Relaxed surfaces of HfWO4 (Cmmm)

Miller indices refer to the conventional cell with roughly a = 6.8 Å, b = 6.9 Å, c = 3.3 Å. A slab's termination, or an adsorbate's site, needn't be the most stable one. Unless it was free, the lattice is the bulk crystal's, which may come from another functional.

A (010) slab with H added as an adsorbate (1 H, 6 Hf, 24 O and 6 W atoms, net moment 1 μB), relaxed in r2SCAN+U with the first 12 atoms held:
37
Lattice="6.4219 0 0 0 6.7066 0 0 0 24.441" pbc="T T F"
O 6.367 0.001 6.354
O 3.05 6.704 6.358
W 1.547 0 7.362
O 1.547 2.07 7.389
O 4.761 2.058 7.449
O 1.545 4.636 7.39
O 4.763 4.648 7.45
W 4.78 0 7.565
Hf 3.16 3.354 7.754
Hf 6.375 3.351 7.756
O 0.117 0.003 8.838
O 3.176 0 8.825
O 0.009 3.394 9.638
O 3.189 3.35 9.637
Hf 0.019 0.015 10.985
Hf 3.219 0.047 11.015
O 1.594 1.32 11.012
O 4.846 1.314 10.965
W 1.599 3.384 11.026
W 4.813 3.382 11.001
O 1.629 5.448 11.05
O 4.827 5.452 10.999
O 3.219 3.353 12.39
O 6.406 3.42 12.395
O 3.227 0.106 13.118
O 0.004 0.029 13.232
Hf 3.217 3.312 14.269
Hf 0.002 3.451 14.28
W 1.656 0.031 14.488
W 4.786 0.027 14.495
O 1.56 2.104 14.61
O 4.878 2.103 14.613
O 1.657 4.68 14.573
O 4.773 4.681 14.59
O 3.217 0.124 15.665
O 0.013 6.594 15.831
H 0.019 0.209 16.733

A (010) slab with H added as an adsorbate (1 H, 6 Hf, 24 O and 6 W atoms, net moment 3 μB), relaxed in r2SCAN+U with the first 12 atoms held:
37
Lattice="6.4219 0 0 0 6.7066 0 0 0 24.441" pbc="T T F"
O 6.367 0.001 6.354
O 3.05 6.704 6.358
W 1.547 0 7.362
O 1.547 2.07 7.389
O 4.761 2.058 7.449
O 1.545 4.636 7.39
O 4.763 4.648 7.45
W 4.78 0 7.565
Hf 3.16 3.354 7.754
Hf 6.375 3.351 7.756
O 0.117 0.003 8.838
O 3.176 0 8.825
O 0.017 3.317 9.647
O 3.195 3.471 9.627
Hf 0.023 0.084 10.971
O 1.701 1.276 10.974
O 4.741 1.264 10.982
W 4.785 3.334 11.027
O 1.529 5.409 11.013
Hf 3.207 6.6 10.974
W 1.647 3.342 11.052
O 4.912 5.414 11.053
O 6.405 3.135 12.296
O 3.256 3.335 12.517
O 3.037 6.428 13.119
O 0.13 0.36 13.182
Hf 0.123 2.423 14.058
Hf 3.224 3.247 14.44
O 1.377 4.138 14.439
W 4.834 6.367 14.372
W 1.684 6.194 14.546
O 4.702 1.72 14.628
O 5.211 4.153 14.669
O 1.912 1.625 14.753
O 3.221 5.43 15.431
H 5.513 4.36 15.567
O 0.179 6.305 15.567

A (010) slab with H added as an adsorbate (1 H, 6 Hf, 24 O and 6 W atoms, net moment 3 μB), relaxed in r2SCAN+U with the first 12 atoms held:
37
Lattice="6.4219 0 0 0 6.7066 0 0 0 24.441" pbc="T T F"
O 6.367 0.001 6.354
O 3.05 6.704 6.358
W 1.547 0 7.362
O 1.547 2.07 7.389
O 4.761 2.058 7.449
O 1.545 4.636 7.39
O 4.763 4.648 7.45
W 4.78 0 7.565
Hf 3.16 3.354 7.754
Hf 6.375 3.351 7.756
O 0.117 0.003 8.838
O 3.176 0 8.825
O 6.41 3.311 9.648
O 3.209 3.472 9.626
Hf 0.025 0.09 10.985
O 1.71 1.27 10.968
O 4.737 1.268 10.992
W 1.637 3.336 11.027
W 4.773 3.339 11.047
O 1.526 5.408 11.015
O 4.918 5.415 11.047
Hf 3.21 6.592 10.959
O 0.012 3.142 12.29
O 3.184 3.333 12.516
O 3.066 6.399 13.112
O 0.132 0.384 13.183
Hf 6.412 2.436 14.055
Hf 3.334 3.258 14.432
W 4.882 6.238 14.395
O 5.145 4.095 14.493
O 4.632 1.638 14.633
W 1.765 6.413 14.568
O 1.332 4.112 14.658
O 1.852 1.672 14.774
O 3.203 5.492 15.461
H 1.02 4.299 15.557
O 0.238 6.274 15.555

A (010) slab with H added as an adsorbate (1 H, 6 Hf, 24 O and 6 W atoms, net moment 1 μB), relaxed in r2SCAN+U with the first 12 atoms held:
37
Lattice="6.4219 0 0 0 6.7066 0 0 0 24.441" pbc="T T F"
O 6.367 0.001 6.354
O 3.05 6.704 6.358
W 1.547 0 7.362
O 1.547 2.07 7.389
O 4.761 2.058 7.449
O 1.545 4.636 7.39
O 4.763 4.648 7.45
W 4.78 0 7.565
Hf 3.16 3.354 7.754
Hf 6.375 3.351 7.756
O 0.117 0.003 8.838
O 3.176 0 8.825
O 3.192 3.475 9.629
O 6.401 3.324 9.651
Hf 0.023 0.087 10.955
O 1.697 1.282 10.983
O 4.758 1.288 10.955
W 1.621 3.346 11.036
W 4.762 3.353 11.044
O 4.917 5.424 11.015
Hf 3.225 6.626 11
O 1.548 5.423 11.076
O 6.415 3.133 12.305
O 3.158 3.361 12.526
O 3.28 6.525 13.122
O 0.037 0.339 13.162
Hf 6.353 2.41 14.063
Hf 3.236 3.25 14.441
O 5.078 4.166 14.421
W 4.83 6.191 14.424
W 1.646 6.365 14.481
O 1.788 1.666 14.667
O 4.585 1.65 14.701
O 1.2 4.11 14.721
O 3.149 5.357 15.33
H 0.959 4.292 15.642
O 0.008 6.459 15.575

A (010) slab with H added as an adsorbate (1 H, 6 Hf, 24 O and 6 W atoms, net moment 1 μB), relaxed in r2SCAN+U with the first 12 atoms held:
37
Lattice="6.4219 0 0 0 6.7066 0 0 0 24.441" pbc="T T F"
O 6.367 0.001 6.354
O 3.05 6.704 6.358
W 1.547 0 7.362
O 1.547 2.07 7.389
O 4.761 2.058 7.449
O 1.545 4.636 7.39
O 4.763 4.648 7.45
W 4.78 0 7.565
Hf 3.16 3.354 7.754
Hf 6.375 3.351 7.756
O 0.117 0.003 8.838
O 3.176 0 8.825
O 3.189 3.347 9.638
O 0.008 3.375 9.64
Hf 3.219 0.029 11.018
O 1.587 1.294 11.021
O 4.854 1.289 10.973
W 1.601 3.358 11.028
W 4.813 3.357 11.004
O 1.637 5.423 11.04
O 4.82 5.427 10.992
Hf 0.019 6.691 10.986
O 3.22 3.323 12.398
O 6.407 3.378 12.396
O 3.227 0.091 13.119
O 0.005 6.669 13.224
Hf 3.22 3.313 14.277
Hf 0.005 3.446 14.28
W 1.653 0.031 14.491
W 4.79 0.026 14.496
O 1.56 2.089 14.628
O 4.883 2.086 14.625
O 1.659 4.666 14.567
O 4.778 4.667 14.587
O 3.216 0.057 15.661
O 0.015 6.615 15.851
H 0.022 0.428 16.655

A (010) slab with H added as an adsorbate (1 H, 6 Hf, 24 O and 6 W atoms, net moment 3 μB), relaxed in r2SCAN+U with the first 12 atoms held:
37
Lattice="6.4219 0 0 0 6.7066 0 0 0 24.441" pbc="T T F"
O 6.367 0.001 6.354
O 3.05 6.704 6.358
W 1.547 0 7.362
O 1.547 2.07 7.389
O 4.761 2.058 7.449
O 1.545 4.636 7.39
O 4.763 4.648 7.45
W 4.78 0 7.565
Hf 3.16 3.354 7.754
Hf 6.375 3.351 7.756
O 0.117 0.003 8.838
O 3.176 0 8.825
O 0.007 3.37 9.639
O 3.19 3.354 9.637
Hf 0.02 0 10.985
Hf 3.219 0.019 11.015
O 1.597 1.297 11.02
O 4.846 1.293 10.974
W 1.602 3.362 11.027
W 4.812 3.361 11.005
O 1.627 5.427 11.038
O 4.831 5.431 10.991
O 3.22 3.336 12.398
O 6.408 3.385 12.392
O 3.228 0.063 13.113
O 0.009 6.701 13.235
Hf 3.213 3.364 14.279
Hf 0.005 3.473 14.276
W 1.664 0.069 14.489
W 4.794 0.066 14.484
O 1.563 2.13 14.63
O 4.872 2.12 14.627
O 1.647 4.7 14.558
O 4.784 4.704 14.585
O 3.214 0.075 15.649
O 0.022 6.679 15.837
H 0.022 0.54 16.61

A (010) slab with H added as an adsorbate (1 H, 6 Hf, 24 O and 6 W atoms, net moment 3 μB), relaxed in r2SCAN+U with the first 12 atoms held:
37
Lattice="6.4219 0 0 0 6.7066 0 0 0 24.441" pbc="T T F"
O 6.367 0.001 6.354
O 3.05 6.704 6.358
W 1.547 0 7.362
O 1.547 2.07 7.389
O 4.761 2.058 7.449
O 1.545 4.636 7.39
O 4.763 4.648 7.45
W 4.78 0 7.565
Hf 3.16 3.354 7.754
Hf 6.375 3.351 7.756
O 0.117 0.003 8.838
O 3.176 0 8.825
O 0.001 3.37 9.639
O 3.191 3.356 9.635
Hf 0.03 0 10.983
Hf 3.216 0.014 10.993
O 1.613 1.295 10.978
O 4.846 1.286 10.996
W 1.601 3.357 11.027
W 4.806 3.357 11.015
O 1.627 5.421 11.006
O 4.833 5.431 11.021
O 3.213 3.331 12.405
O 6.405 3.356 12.39
O 3.112 0.062 13.126
O 0.176 0.02 13.209
Hf 3.21 3.349 14.296
Hf 6.393 3.411 14.281
W 1.664 0.027 14.526
W 4.798 0.027 14.459
O 4.78 4.64 14.596
O 1.603 4.669 14.595
O 1.558 2.086 14.654
O 4.827 2.125 14.686
O 3.035 0.01 15.697
O 0.057 6.679 15.852
H 0.023 0.71 16.468

A (010) slab (6 Hf, 24 O and 6 W atoms, net moment 2 μB), relaxed in r2SCAN+U with the first 12 atoms held:
36
Lattice="6.4219 0 0 0 6.7066 0 0 0 24.441" pbc="T T F"
O 6.367 0.001 6.354
O 3.05 6.704 6.358
W 1.547 0 7.362
O 1.547 2.07 7.389
O 4.761 2.058 7.449
O 1.545 4.636 7.39
O 4.763 4.648 7.45
W 4.78 0 7.565
Hf 3.16 3.354 7.754
Hf 6.375 3.351 7.756
O 0.117 0.003 8.838
O 3.176 0 8.825
O 3.188 3.355 9.638
O 6.408 3.356 9.64
Hf 0.028 0.004 10.995
Hf 3.215 0.006 10.991
O 1.626 1.296 10.995
O 4.834 1.288 10.999
W 1.589 3.358 11.022
W 4.797 3.358 11.021
O 1.628 5.42 11.003
O 4.833 5.428 11.006
O 3.188 3.36 12.409
O 6.404 3.361 12.402
O 0.122 0.009 13.147
O 3.181 0.015 13.161
Hf 3.152 3.362 14.296
Hf 6.366 3.367 14.288
W 4.77 0.012 14.42
W 1.535 0.012 14.631
O 1.536 2.082 14.637
O 4.757 2.069 14.584
O 1.54 4.647 14.637
O 4.754 4.662 14.58
O 3.046 0.013 15.629
O 6.363 0.01 15.639
